Relaxed point defects in Al2WO6 (P-31m)

Each is one defect in a periodic cell, named by the atoms that it adds and removes. Nearby atoms may have rearranged, and its site needn't be the most stable one. Unless it was free, the lattice is the bulk crystal's, which may come from another functional.

Ir in place of one Al atom (Al15IrO48W8, charge -1, atomic moments summing to 1 μB), loosely relaxed in HSE06:
72
Lattice="9.5107 0 0 4.7553 8.2365 0 2.3777 -4.1182 8.5473" pbc="T T T"
Al 2.409 1.35 0.001
Al 7.098 1.351 -0.001
Ir 9.511 2.744 0
Al 4.755 5.49 -0.001
Al 7.116 6.853 0
Al 11.904 6.856 -0.001
O 1.574 -0.004 1.021
O 6.316 -0.023 1.025
O 3.987 1.359 1.028
O 6.346 2.756 1.023
O 3.965 4.124 1.033
O 6.327 5.488 1.03
O 11.104 5.474 1.025
O 13.481 6.848 1.031
O 8.714 6.888 1.026
O 8.652 1.284 1.064
O 11.208 2.73 1.073
O 8.678 4.226 1.071
W 4.752 -0.004 2.144
W 7.108 4.13 2.149
W 9.516 -0.03 2.15
W 11.911 4.135 2.152
O 5.54 -1.366 3.243
O 3.186 -0.003 3.246
O 5.541 1.359 3.229
O 10.305 1.365 3.242
O 7.919 2.751 3.226
O 10.317 4.122 3.239
O 10.306 -1.377 3.268
O 7.934 -0.009 3.252
O 12.683 2.763 3.262
O 5.54 4.125 3.264
O 7.907 5.489 3.267
O 12.685 5.489 3.262
Al 7.138 1.372 4.249
Al 9.509 2.745 4.245
Al 2.376 -1.376 4.3
Al 7.136 -1.37 4.274
Al 11.888 1.371 4.273
Al 4.757 2.745 4.274
Al 9.501 5.485 4.273
Al 14.27 5.494 4.297
O 3.972 -1.364 5.307
O 8.715 -1.362 5.298
O 6.343 0.004 5.284
O 11.088 0.004 5.307
O 3.979 1.366 5.282
O 8.72 1.375 5.28
O 6.344 2.733 5.282
O 11.102 2.759 5.3
O 8.708 4.102 5.279
O 13.458 4.118 5.316
O 6.343 5.481 5.321
O 11.099 5.48 5.303
W 4.78 0.01 6.396
W 9.487 0.019 6.395
W 7.132 4.089 6.398
W 11.884 4.116 6.403
O 3.244 -2.835 7.475
O 7.895 -2.756 7.521
O 5.538 -1.361 7.523
O 10.197 -1.386 7.482
O 7.917 0.011 7.514
O 12.724 0.107 7.475
O 5.555 1.37 7.514
O 10.294 1.362 7.523
O 7.918 2.733 7.516
O 12.682 2.771 7.518
O 10.324 4.1 7.52
O 15.072 4.115 7.523
Al 7.134 -1.358 8.546
Al 11.886 1.41 8.545

Ir in place of one Al atom (Al15IrO48W8, charge -2), loosely relaxed in HSE06:
72
Lattice="9.5107 0 0 4.7553 8.2365 0 2.3777 -4.1182 8.5473" pbc="T T T"
O 1.574 -0.005 1.013
O 6.31 -0.023 1.016
O 3.98 1.357 1.023
O 6.333 2.752 1.015
O 3.961 4.125 1.025
O 6.316 5.488 1.02
O 11.091 5.482 1.015
O 13.473 6.845 1.025
O 8.705 6.887 1.02
O 8.639 1.279 1.059
O 11.206 2.727 1.066
O 8.667 4.231 1.066
W 4.745 -0.006 2.14
W 9.506 -0.026 2.143
W 7.102 4.128 2.141
W 11.9 4.132 2.143
O 5.533 -1.367 3.238
O 3.179 -0.003 3.238
O 7.924 -0.006 3.247
O 5.535 1.356 3.221
O 10.303 1.369 3.238
O 7.91 2.747 3.223
O 10.3 4.121 3.239
O 10.302 -1.376 3.264
O 12.677 2.761 3.266
O 5.526 4.124 3.26
O 7.901 5.492 3.263
O 12.679 5.497 3.262
Al 9.499 2.744 4.241
Al 2.366 -1.377 4.294
Al 7.133 -1.368 4.268
Al 7.131 1.371 4.253
Al 11.883 1.373 4.268
Al 4.75 2.745 4.268
Al 9.49 5.483 4.268
Al 14.26 5.496 4.284
O 3.959 -1.371 5.296
O 8.708 -1.366 5.289
O 6.343 0.002 5.274
O 11.088 0.007 5.297
O 3.971 1.368 5.268
O 8.713 1.38 5.271
O 6.332 2.729 5.276
O 11.094 2.76 5.298
O 8.704 4.102 5.272
O 13.449 4.121 5.314
O 6.332 5.482 5.312
O 11.09 5.481 5.298
W 4.769 0.008 6.394
W 9.482 0.015 6.392
W 7.123 4.092 6.395
W 11.874 4.117 6.396
O 3.239 -2.84 7.469
O 7.888 -2.754 7.519
O 5.534 -1.368 7.522
O 10.181 -1.388 7.476
O 7.906 0.013 7.511
O 12.717 0.112 7.47
O 5.549 1.373 7.512
O 10.289 1.371 7.523
O 7.907 2.731 7.515
O 12.672 2.773 7.513
O 10.314 4.1 7.516
O 15.057 4.114 7.521
Al 4.779 -2.768 8.544
Al 9.466 -2.768 8.541
Al 7.125 -1.356 8.54
Ir 11.88 -1.374 8.542
Al 7.123 1.371 8.541
Al 11.877 1.41 8.539
Al 9.483 2.733 8.542
Al 14.274 2.736 8.543
